Relaxed structures from a DFT study of the aqueous cleavage of the Si-Ge bond of Si(GeH3)2F-GeH3 (a cluster model of SiGe) by water; 3 further explicit waters

They can include metastable forms and fragments. Learned potentials proposed many of the starting structures.

The reactants' complex (1 F, 3 Ge, 17 H, 4 O and 1 Si atoms, singlet), relaxed in B3LYP-D4 in a continuum of water:
26
pbc="F F F"
F -2.345 -2.551 1.296
Si -1.115 -1.463 0.98
Ge 0.861 -2.818 1.033
Ge -1.307 0.148 2.743
Ge -1.682 -0.621 -1.193
O 1.004 0.29 0.515
O 0.308 2.871 0.063
O 1.93 -0.012 -2.049
O 1.075 2.561 -2.557
H 1.883 -2.281 2.057
H 1.543 -2.857 -0.349
H 0.499 -4.267 1.431
H -0.014 0.224 3.58
H -1.599 1.554 2.181
H -2.468 -0.235 3.691
H -0.828 -1.285 -2.293
H -1.503 0.904 -1.297
H -3.164 -0.951 -1.488
H 1.656 0.264 1.232
H 1.642 0 -1.103
H -0.658 2.931 0.119
H 0.736 1.243 0.435
H 1.372 1.62 -2.474
H 1.337 -0.651 -2.473
H 0.51 2.846 -0.907
H 0.327 2.535 -3.173

The products' complex (1 F, 3 Ge, 17 H, 4 O and 1 Si atoms, singlet), relaxed in B3LYP-D4 in a continuum of water:
26
pbc="F F F"
F -3.197 1.532 -0.902
Si -1.768 0.72 -0.928
Ge -0.176 2.232 -1.901
Ge -2.189 -1.317 -2.111
Ge 2.522 -0.487 -0.419
O 1.273 -0.727 3.115
O 0.372 1.628 2.06
O -1.407 0.349 0.629
O -0.651 -2.09 1.68
H 0.441 3.145 -0.822
H -0.872 3.115 -2.957
H 0.958 1.45 -2.59
H -3.188 -2.195 -1.33
H -0.879 -2.105 -2.298
H -2.782 -1.014 -3.502
H 2.553 0.986 0.02
H 3.173 -1.359 0.67
H 3.306 -0.644 -1.734
H 2.134 -0.976 2.744
H 0.62 -1.3 2.641
H 1.041 1.976 1.448
H 0.793 0.83 2.474
H -0.752 0.907 1.157
H 1.069 -0.933 -0.633
H -1.369 -2.445 2.226
H -1.024 -1.28 1.262

An intermediate (1 F, 3 Ge, 17 H, 4 O and 1 Si atoms, singlet), relaxed in B3LYP-D4 in a continuum of water:
26
pbc="F F F"
F -2.256 -2.122 1.04
Si -0.829 -1.055 0.808
Ge 0.661 -2.938 0.826
Ge -1.321 0.131 2.837
Ge -1.835 -0.359 -1.257
O 0.638 0.098 0.5
O 0.22 2.638 -0.092
O 1.996 -0.009 -1.761
O 1.44 2.369 -2.25
H 1.921 -2.666 1.688
H 1.195 -3.243 -0.598
H 0.041 -4.259 1.348
H -0.04 0.404 3.669
H -1.921 1.531 2.536
H -2.324 -0.575 3.783
H -1.018 0.612 -2.139
H -3.197 0.333 -0.994
H -2.163 -1.587 -2.145
H 1.293 0.08 1.216
H 1.484 -0.068 -0.894
H -0.731 2.781 -0.214
H 0.316 1.68 0.209
H 2.245 2.916 -2.258
H 1.558 -0.626 -2.368
H 0.9 2.582 -1.358
H 1.727 1.35 -2.132

An intermediate (1 F, 3 Ge, 17 H, 4 O and 1 Si atoms, singlet), relaxed in B3LYP-D4 in a continuum of water:
26
pbc="F F F"
F -2.818 2.045 -0.302
Si -1.627 1.018 -0.774
Ge -0.225 2.217 -2.297
Ge -2.714 -0.929 -1.657
Ge -1.337 -2.049 2.185
O -0.738 0.66 0.569
O 2.28 -1.247 2.38
O 3.229 1.12 -0.953
O 1.762 0.948 1.157
H 0.559 3.326 -1.568
H 0.782 1.238 -2.936
H -1.067 2.851 -3.421
H -1.684 -2.056 -1.858
H -3.828 -1.427 -0.717
H -3.341 -0.589 -3.026
H -2.108 -2.25 3.564
H -1.913 -3.352 1.476
H 0.019 -2.754 2.684
H 2.89 -1.821 1.888
H -0.996 -0.18 1.12
H 3.632 2 -1.037
H 1.45 -1.766 2.455
H 2.687 1.018 -1.753
H 0.784 0.891 0.886
H 1.992 0.062 1.628
H 2.332 1.025 0.31

A reactant or product on its own (1 F, 2 Ge, 7 H, 1 O and 1 Si atoms, singlet), relaxed in B3LYP-D4 in a continuum of water:
12
pbc="F F F"
O -0.733 1.894 -0.47
Si 0.083 0.459 -0.514
F 0.905 0.418 -1.935
Ge -1.405 -1.421 -0.55
Ge 1.706 0.531 1.242
H -1.538 2.001 -1.001
H -0.617 -2.72 -0.807
H -2.462 -1.249 -1.66
H -2.124 -1.539 0.808
H 0.994 0.594 2.606
H 2.611 1.77 1.087
H 2.579 -0.737 1.195
